Relaxed structures from a DFT study of interstitial H at the Frank partial of interstitial type in Si (Fd-3m)

They can include metastable forms and reference structures, such as a clean host or a free molecule. Learned potentials proposed many of the starting structures, and made any amorphous part.

The defect in the dipole's cell (HSi624, charge +1), relaxed in r2SCAN:
625
Lattice="20.0514 -20.3168 -0.0005 20.2121 20.3168 -0.0013 0 0 15.3992" pbc="T T T"
Si 25.357 -12.392 0.02
Si 18.646 -9.759 0.018
Si 14.115 -9.164 0.003
Si 20.895 -9.011 0.038
Si 14.131 -6.772 0.042
Si 25.555 6.794 0.037
Si 18.796 9.021 0.037
Si 25.576 9.185 0.001
Si 21.043 9.772 0.016
Si 14.338 12.398 0.02
Si 25.371 -10.048 0.057
Si 27.656 -9.521 0.101
Si 27.651 -7.138 0.116
Si 20.917 -6.66 0.077
Si 29.917 -6.566 0.13
Si 23.197 -5.973 0.097
Si 16.366 -5.899 0.066
Si 23.234 -3.597 0.136
Si 16.378 -3.519 0.117
Si 11.798 -2.812 0.12
Si 18.656 -2.739 0.126
Si 27.597 0.459 0.083
Si 21.026 2.752 0.123
Si 27.861 2.923 0.062
Si 23.301 3.539 0.109
Si 16.446 3.605 0.138
Si 23.321 5.918 0.061
Si 16.491 5.98 0.098
Si 9.775 6.562 0.131
Si 18.769 6.67 0.076
Si 12.039 7.142 0.118
Si 12.037 9.524 0.102
Si 14.321 10.055 0.058
Si 29.952 -4.169 0.159
Si 25.524 -2.894 0.154
Si 25.434 -0.472 0.239
Si 18.703 -0.366 0.189
Si 20.976 0.381 0.187
Si 14.161 2.895 0.166
Si 9.756 4.165 0.176
Si 14.172 0.473 0.278
Si 11.912 -0.295 0.425
Si 8.303 -1.339 1.472
H 28.392 -0.039 1.456
Si 31.353 1.327 1.497
Si 6.016 -1.136 1.598
Si 33.753 -1.122 1.649
Si 33.654 1.138 1.609
Si 35.862 -1.949 1.736
Si 5.955 1.126 1.655
Si 3.846 1.957 1.739
Si 37.815 1.98 1.736
Si 22.093 18.35 1.732
Si 19.75 -19.147 1.752
Si 17.561 -15.995 1.837
Si 6.387 -4.767 1.84
Si 8.504 -3.635 1.839
Si 31.175 3.635 1.84
Si 33.298 4.776 1.838
Si 22.133 16.008 1.835
Si 19.947 19.159 1.751
Si 24.118 -16.06 1.869
Si 19.756 -15.203 1.855
Si 26.441 -13.251 1.944
Si 13.075 -13.212 1.867
Si 19.753 -12.871 1.897
Si 15.26 -12.235 1.888
Si 21.988 -12.143 1.919
Si 15.269 -9.876 1.925
Si 10.808 -9.574 1.891
Si 17.498 -9.02 1.946
Si 10.854 -7.195 1.887
Si 33.337 -4.738 1.902
Si 35.63 -4.248 1.87
Si 6.362 4.74 1.897
Si 28.84 7.213 1.886
Si 22.191 9.034 1.943
Si 28.886 9.593 1.889
Si 24.419 9.892 1.922
Si 17.706 12.154 1.919
Si 24.43 12.248 1.885
Si 19.94 12.884 1.896
Si 26.613 13.224 1.865
Si 13.255 13.254 1.946
Si 19.939 15.215 1.854
Si 28.739 -10.439 2.03
Si 22.009 -9.808 1.96
Si 24.285 -9.182 1.984
Si 31.004 -7.496 2.042
Si 24.305 -6.817 2.02
Si 17.515 -6.658 1.987
Si 26.587 -6.201 2.044
Si 12.975 -6.032 1.97
Si 19.777 -5.883 2.006
Si 12.964 -3.595 2.034
Si 19.808 -3.519 2.047
Si 15.225 -2.736 2.049
Si 24.457 2.758 2.04
Si 19.876 3.532 2.045
Si 26.716 3.613 2.029
Si 19.91 5.895 2.004
Si 26.717 6.055 1.964
Si 13.105 6.208 2.046
Si 22.172 6.672 1.984
Si 15.385 6.827 2.02
Si 8.693 7.497 2.041
Si 15.409 9.19 1.985
Si 17.683 9.819 1.96
Si 10.954 10.441 2.03
Si 26.614 -3.788 2.082
Si 28.918 -3.229 2.149
Si 22.096 -2.788 2.065
Si 22.118 -0.411 2.118
Si 17.565 0.423 2.122
Si 17.589 2.799 2.065
Si 10.79 3.157 2.135
Si 13.068 3.801 2.082
Si 15.3 -0.341 2.176
Si 24.383 0.366 2.174
Si 10.877 0.719 2.425
Si 28.975 -0.883 2.789
Si 8.827 -0.068 3.335
Si 30.981 0.079 3.431
Si 5.039 -1.926 3.545
Si 34.649 1.936 3.55
Si 32.616 -1.607 3.6
Si 2.885 -1.158 3.648
Si 36.807 1.169 3.647
Si 7.154 1.597 3.575
Si 20.761 -18.342 3.681
Si 36.85 -1.144 3.666
Si 2.847 1.155 3.664
Si 18.936 18.355 3.68
Si 20.832 -16 3.775
Si 23.048 -15.262 3.797
Si 16.464 -15.23 3.766
Si 16.428 -12.908 3.808
Si 23.077 -12.948 3.841
Si 18.642 -12.1 3.826
Si 11.954 -10.232 3.817
Si 9.706 -6.541 3.802
Si 5.183 -4.216 3.755
Si 9.727 -4.151 3.787
Si 32.261 -3.881 3.829
Si 7.444 3.882 3.819
Si 29.97 4.169 3.791
Si 34.507 4.227 3.753
Si 29.987 6.561 3.802
Si 32.123 7.72 3.796
Si 25.578 9.183 3.848
Si 27.738 10.25 3.814
Si 21.05 12.112 3.824
Si 27.784 12.614 3.794
Si 23.262 12.921 3.806
Si 16.617 12.957 3.841
Si 23.227 15.243 3.765
Si 16.649 15.271 3.798
Si 18.863 16.012 3.774
Si 25.357 -12.392 3.869
Si 25.371 -10.048 3.908
Si 18.646 -9.759 3.867
Si 14.115 -9.165 3.853
Si 20.895 -9.01 3.888
Si 14.131 -6.773 3.892
Si 20.918 -6.659 3.927
Si 23.198 -5.972 3.949
Si 16.366 -5.899 3.916
Si 23.323 5.916 3.911
Si 16.491 5.98 3.948
Si 18.769 6.67 3.926
Si 25.557 6.79 3.887
Si 18.796 9.021 3.887
Si 21.043 9.772 3.865
Si 14.321 10.054 3.908
Si 14.339 12.397 3.872
Si 27.655 -9.52 3.951
Si 27.653 -7.137 3.969
Si 29.923 -6.578 3.99
Si 23.237 -3.596 3.988
Si 16.378 -3.519 3.966
Si 25.525 -2.889 4.02
Si 11.797 -2.812 3.969
Si 18.656 -2.738 3.976
Si 18.706 -0.366 4.038
Si 20.981 0.38 4.037
Si 21.029 2.752 3.973
Si 27.9 2.84 3.964
Si 14.161 2.895 4.016
Si 23.305 3.536 3.963
Si 16.447 3.605 3.987
Si 9.756 4.165 4.026
Si 9.775 6.562 3.981
Si 12.039 7.142 3.968
Si 12.037 9.524 3.952
Si 29.954 -4.187 4.057
Si 25.509 -0.469 4.123
Si 14.171 0.473 4.128
Si 11.912 -0.295 4.275
Si 27.752 0.331 4.353
Si 8.302 -1.339 5.322
Si 6.015 -1.135 5.447
Si 31.439 1.372 5.385
Si 33.778 -1.115 5.539
Si 5.954 1.126 5.505
Si 33.719 1.147 5.477
Si 19.748 -19.146 5.6
Si 35.879 -1.953 5.604
Si 3.845 1.957 5.59
Si 37.812 1.98 5.584
Si 22.092 18.35 5.582
Si 19.945 19.159 5.601
Si 24.117 -16.06 5.719
Si 17.56 -15.995 5.686
Si 19.755 -15.203 5.704
Si 13.083 -13.204 5.718
Si 19.753 -12.872 5.747
Si 15.265 -12.23 5.738
Si 10.807 -9.575 5.74
Si 10.854 -7.195 5.737
Si 6.386 -4.767 5.689
Si 35.635 -4.25 5.723
Si 8.504 -3.634 5.689
Si 31.196 3.666 5.696
Si 6.361 4.74 5.747
Si 33.315 4.788 5.692
Si 28.837 7.213 5.736
Si 28.885 9.593 5.738
Si 24.43 12.248 5.734
Si 19.939 12.885 5.745
Si 26.613 13.224 5.714
Si 19.939 15.215 5.704
Si 22.132 16.009 5.684
Si 26.441 -13.251 5.794
Si 21.987 -12.144 5.769
Si 15.272 -9.873 5.775
Si 22.008 -9.809 5.81
Si 24.284 -9.183 5.834
Si 17.5 -9.018 5.796
Si 17.516 -6.656 5.837
Si 12.975 -6.032 5.82
Si 33.34 -4.739 5.755
Si 26.715 6.051 5.814
Si 22.172 6.672 5.833
Si 22.192 9.033 5.793
Si 15.408 9.19 5.835
Si 17.683 9.819 5.809
Si 24.419 9.891 5.77
Si 17.706 12.154 5.769
Si 13.256 13.253 5.798
Si 28.739 -10.439 5.88
Si 31.006 -7.502 5.9
Si 24.304 -6.819 5.87
Si 26.585 -6.203 5.897
Si 19.778 -5.882 5.856
Si 26.62 -3.796 5.935
Si 12.964 -3.595 5.884
Si 19.808 -3.519 5.897
Si 22.096 -2.787 5.915
Si 15.225 -2.737 5.898
Si 17.59 2.799 5.914
Si 24.462 2.752 5.892
Si 19.877 3.531 5.894
Si 26.72 3.613 5.879
Si 13.067 3.801 5.931
Si 19.911 5.895 5.853
Si 13.105 6.208 5.896
Si 15.384 6.827 5.869
Si 8.692 7.498 5.89
Si 10.955 10.438 5.884
Si 28.899 -3.157 5.999
Si 22.119 -0.411 5.969
Si 15.3 -0.341 6.024
Si 17.566 0.422 5.97
Si 24.383 0.356 6.021
Si 10.789 3.157 5.985
Si 28.822 -0.716 6.313
Si 10.876 0.719 6.274
Si 8.826 -0.068 7.184
Si 30.875 0.074 7.211
Si 5.038 -1.926 7.394
Si 32.547 -1.592 7.437
Si 7.153 1.597 7.426
Si 34.678 1.945 7.42
Si 20.759 -18.342 7.531
Si 2.884 -1.158 7.498
Si 36.864 -1.143 7.528
Si 2.845 1.155 7.514
Si 36.828 1.17 7.509
Si 18.946 18.353 7.537
Si 20.831 -16 7.625
Si 23.047 -15.262 7.646
Si 16.471 -15.225 7.619
Si 5.183 -4.215 7.605
Si 9.727 -4.15 7.636
Si 29.964 4.172 7.639
Si 34.516 4.234 7.609
Si 32.122 7.721 7.645
Si 27.783 12.615 7.643
Si 23.227 15.243 7.614
Si 18.865 16.011 7.626
Si 16.432 -12.904 7.659
Si 23.077 -12.948 7.691
Si 25.356 -12.392 7.719
Si 18.644 -12.098 7.676
Si 11.954 -10.232 7.666
Si 18.647 -9.758 7.717
Si 14.115 -9.165 7.703
Si 20.896 -9.009 7.738
Si 14.131 -6.773 7.741
Si 9.706 -6.541 7.651
Si 32.253 -3.877 7.673
Si 7.443 3.882 7.669
Si 29.986 6.562 7.652
Si 25.556 6.792 7.734
Si 18.795 9.021 7.736
Si 25.577 9.184 7.697
Si 21.043 9.773 7.714
Si 27.738 10.25 7.663
Si 21.05 12.113 7.674
Si 14.339 12.397 7.723
Si 23.262 12.922 7.654
Si 16.618 12.956 7.693
Si 16.65 15.269 7.651
Si 25.371 -10.049 7.757
Si 27.656 -9.52 7.801
Si 27.653 -7.138 7.818
Si 20.919 -6.659 7.777
Si 29.918 -6.561 7.834
Si 23.198 -5.971 7.798
Si 16.366 -5.899 7.766
Si 23.239 -3.595 7.837
Si 16.378 -3.519 7.816
Si 11.797 -2.812 7.819
Si 18.655 -2.738 7.825
Si 21.029 2.752 7.822
Si 27.894 2.832 7.813
Si 23.306 3.535 7.81
Si 16.445 3.605 7.835
Si 23.323 5.915 7.76
Si 16.49 5.98 7.797
Si 9.775 6.562 7.83
Si 18.768 6.671 7.774
Si 12.039 7.141 7.819
Si 12.038 9.522 7.804
Si 14.321 10.054 7.759
Si 29.942 -4.164 7.884
Si 25.524 -2.885 7.865
Si 18.704 -0.366 7.887
Si 20.978 0.38 7.885
Si 14.16 2.894 7.865
Si 9.755 4.165 7.875
Si 25.514 -0.463 7.972
Si 14.171 0.473 7.976
Si 11.911 -0.295 8.124
Si 27.77 0.314 8.14
Si 8.303 -1.338 9.171
Si 31.396 1.354 9.189
Si 6.015 -1.136 9.297
Si 33.683 1.146 9.309
Si 35.853 -1.948 9.445
Si 33.744 -1.116 9.366
Si 5.953 1.126 9.356
Si 3.843 1.956 9.44
Si 37.823 1.982 9.444
Si 22.097 18.349 9.436
Si 19.756 -19.147 9.457
Si 17.564 -15.994 9.538
Si 6.387 -4.767 9.539
Si 8.504 -3.634 9.538
Si 31.191 3.652 9.537
Si 33.309 4.785 9.541
Si 22.134 16.008 9.535
Si 19.952 19.159 9.457
Si 24.117 -16.061 9.569
Si 19.758 -15.202 9.555
Si 26.44 -13.251 9.643
Si 13.081 -13.206 9.567
Si 19.754 -12.871 9.597
Si 15.264 -12.231 9.587
Si 21.988 -12.144 9.619
Si 15.271 -9.874 9.625
Si 10.807 -9.573 9.59
Si 17.5 -9.018 9.646
Si 10.854 -7.195 9.586
Si 33.335 -4.735 9.601
Si 35.629 -4.247 9.571
Si 6.361 4.74 9.597
Si 28.836 7.217 9.584
Si 22.19 9.035 9.641
Si 28.885 9.595 9.588
Si 24.417 9.895 9.616
Si 17.707 12.153 9.62
Si 24.429 12.251 9.582
Si 19.941 12.883 9.596
Si 26.613 13.224 9.563
Si 13.253 13.257 9.646
Si 19.94 15.214 9.555
Si 28.739 -10.44 9.729
Si 22.008 -9.808 9.66
Si 24.284 -9.182 9.684
Si 31.002 -7.495 9.742
Si 24.304 -6.819 9.719
Si 17.515 -6.657 9.687
Si 26.585 -6.202 9.745
Si 12.975 -6.032 9.669
Si 19.777 -5.882 9.705
Si 12.964 -3.595 9.734
Si 19.807 -3.519 9.746
Si 15.224 -2.737 9.748
Si 24.46 2.753 9.74
Si 19.873 3.533 9.74
Si 26.718 3.62 9.719
Si 19.909 5.896 9.702
Si 26.713 6.056 9.662
Si 13.105 6.207 9.746
Si 22.169 6.674 9.679
Si 15.385 6.826 9.719
Si 8.692 7.497 9.74
Si 15.409 9.189 9.685
Si 17.683 9.818 9.66
Si 10.954 10.442 9.731
Si 26.621 -3.794 9.778
Si 28.899 -3.151 9.836
Si 22.094 -2.787 9.763
Si 22.115 -0.411 9.816
Si 17.561 0.423 9.817
Si 17.587 2.799 9.763
Si 10.789 3.157 9.835
Si 13.067 3.8 9.781
Si 15.298 -0.341 9.873
Si 24.38 0.356 9.863
Si 28.824 -0.709 10.118
Si 10.877 0.719 10.124
Si 8.827 -0.068 11.034
Si 30.867 0.078 11.048
Si 5.042 -1.927 11.245
Si 32.54 -1.588 11.282
Si 2.889 -1.158 11.349
Si 7.154 1.596 11.275
Si 34.653 1.939 11.256
Si 20.763 -18.342 11.386
Si 36.848 -1.143 11.369
Si 2.848 1.155 11.367
Si 36.809 1.17 11.353
Si 18.934 18.354 11.383
Si 20.832 -16 11.476
Si 23.048 -15.262 11.497
Si 16.468 -15.227 11.468
Si 16.43 -12.906 11.508
Si 23.077 -12.948 11.541
Si 18.643 -12.099 11.526
Si 11.954 -10.231 11.516
Si 9.706 -6.54 11.501
Si 5.184 -4.216 11.456
Si 9.727 -4.15 11.487
Si 32.25 -3.874 11.521
Si 7.444 3.882 11.518
Si 29.967 4.173 11.481
Si 34.513 4.229 11.455
Si 29.988 6.563 11.498
Si 32.123 7.722 11.494
Si 25.573 9.193 11.544
Si 27.737 10.252 11.512
Si 21.051 12.112 11.524
Si 27.784 12.616 11.493
Si 23.263 12.921 11.506
Si 16.616 12.957 11.541
Si 23.228 15.242 11.465
Si 16.649 15.271 11.498
Si 18.864 16.012 11.474
Si 25.357 -12.392 11.569
Si 25.37 -10.049 11.606
Si 18.646 -9.758 11.567
Si 14.115 -9.165 11.552
Si 20.895 -9.01 11.587
Si 14.131 -6.773 11.591
Si 20.918 -6.659 11.626
Si 23.197 -5.971 11.646
Si 16.365 -5.9 11.615
Si 23.295 3.541 11.65
Si 23.318 5.921 11.607
Si 16.491 5.98 11.647
Si 18.769 6.67 11.625
Si 25.547 6.805 11.574
Si 18.796 9.021 11.587
Si 21.044 9.772 11.565
Si 14.321 10.054 11.608
Si 14.338 12.397 11.57
Si 27.655 -9.521 11.65
Si 27.652 -7.139 11.665
Si 29.916 -6.561 11.68
Si 29.938 -4.164 11.721
Si 23.236 -3.595 11.683
Si 16.377 -3.52 11.666
Si 25.522 -2.885 11.707
Si 11.798 -2.812 11.669
Si 18.654 -2.739 11.674
Si 18.696 -0.367 11.734
Si 20.966 0.381 11.726
Si 21.021 2.753 11.668
Si 27.892 2.845 11.65
Si 14.161 2.894 11.715
Si 16.446 3.605 11.686
Si 9.756 4.165 11.725
Si 9.775 6.562 11.68
Si 12.039 7.142 11.668
Si 12.037 9.524 11.652
Si 25.511 -0.463 11.812
Si 14.172 0.473 11.827
Si 27.768 0.326 11.939
Si 11.912 -0.295 11.974
Si 8.305 -1.338 13.022
Si 31.385 1.349 13.04
Si 6.018 -1.136 13.148
Si 33.738 -1.116 13.212
Si 5.957 1.126 13.206
Si 33.675 1.146 13.159
Si 19.745 -19.147 13.305
Si 35.848 -1.947 13.294
Si 3.848 1.957 13.291
Si 37.809 1.98 13.29
Si 22.095 18.349 13.282
Si 19.949 19.159 13.3
Si 24.118 -16.06 13.419
Si 17.56 -15.995 13.388
Si 19.755 -15.203 13.405
Si 13.08 -13.207 13.415
Si 19.752 -12.872 13.447
Si 15.263 -12.231 13.437
Si 10.807 -9.573 13.439
Si 10.854 -7.194 13.436
Si 6.387 -4.768 13.39
Si 33.337 -4.737 13.444
Si 35.631 -4.247 13.419
Si 8.505 -3.635 13.389
Si 31.193 3.65 13.379
Si 6.362 4.741 13.447
Si 33.31 4.784 13.388
Si 28.837 7.218 13.43
Si 28.885 9.597 13.437
Si 24.43 12.248 13.435
Si 19.94 12.884 13.446
Si 26.614 13.224 13.414
Si 19.939 15.215 13.403
Si 22.133 16.008 13.384
Si 26.441 -13.251 13.493
Si 21.987 -12.145 13.469
Si 15.271 -9.874 13.474
Si 22.007 -9.81 13.51
Si 24.282 -9.184 13.533
Si 17.499 -9.019 13.495
Si 17.514 -6.657 13.537
Si 12.975 -6.032 13.52
Si 26.689 3.656 13.53
Si 26.704 6.081 13.5
Si 22.17 6.673 13.532
Si 22.191 9.034 13.493
Si 15.409 9.19 13.534
Si 17.683 9.819 13.509
Si 24.419 9.892 13.471
Si 17.707 12.153 13.468
Si 13.254 13.255 13.494
Si 28.739 -10.439 13.579
Si 31.002 -7.495 13.588
Si 24.301 -6.821 13.568
Si 26.582 -6.208 13.593
Si 19.777 -5.883 13.555
Si 26.612 -3.802 13.62
Si 12.964 -3.595 13.584
Si 19.806 -3.52 13.596
Si 22.093 -2.788 13.61
Si 15.224 -2.737 13.598
Si 17.588 2.799 13.614
Si 24.443 2.763 13.581
Si 19.875 3.532 13.593
Si 13.068 3.801 13.631
Si 19.91 5.895 13.553
Si 13.105 6.208 13.596
Si 15.385 6.827 13.569
Si 8.693 7.498 13.59
Si 10.954 10.442 13.58
Si 28.888 -3.168 13.676
Si 22.092 -0.412 13.657
Si 15.299 -0.341 13.725
Si 17.564 0.423 13.671
Si 24.346 0.366 13.681
Si 10.79 3.157 13.685
Si 28.836 -0.719 13.907
Si 10.878 0.72 13.974
Si 8.828 -0.068 14.885
Si 30.852 0.067 14.899
Si 5.04 -1.927 15.094
Si 32.535 -1.595 15.129
Si 7.156 1.597 15.125
Si 34.642 1.937 15.11
Si 20.762 -18.342 15.231
Si 2.885 -1.158 15.197
Si 36.856 -1.143 15.212
Si 2.847 1.155 15.214
Si 36.802 1.169 15.205
Si 18.94 18.353 15.228
Si 20.832 -16 15.325
Si 23.048 -15.262 15.347
Si 16.465 -15.229 15.318
Si 5.183 -4.216 15.305
Si 9.727 -4.15 15.337
Si 29.977 4.178 15.322
Si 34.508 4.228 15.306
Si 29.988 6.568 15.347
Si 32.124 7.723 15.343
Si 27.784 12.614 15.344
Si 23.228 15.242 15.315
Si 16.648 15.271 15.347
Si 18.863 16.012 15.324
Si 16.428 -12.907 15.358
Si 23.077 -12.948 15.39
Si 18.642 -12.1 15.376
Si 11.954 -10.23 15.366
Si 9.706 -6.541 15.352
Si 32.261 -3.881 15.369
Si 7.444 3.882 15.369
Si 27.738 10.25 15.364
Si 21.051 12.112 15.374
Si 23.263 12.921 15.356
Si 16.617 12.957 15.39
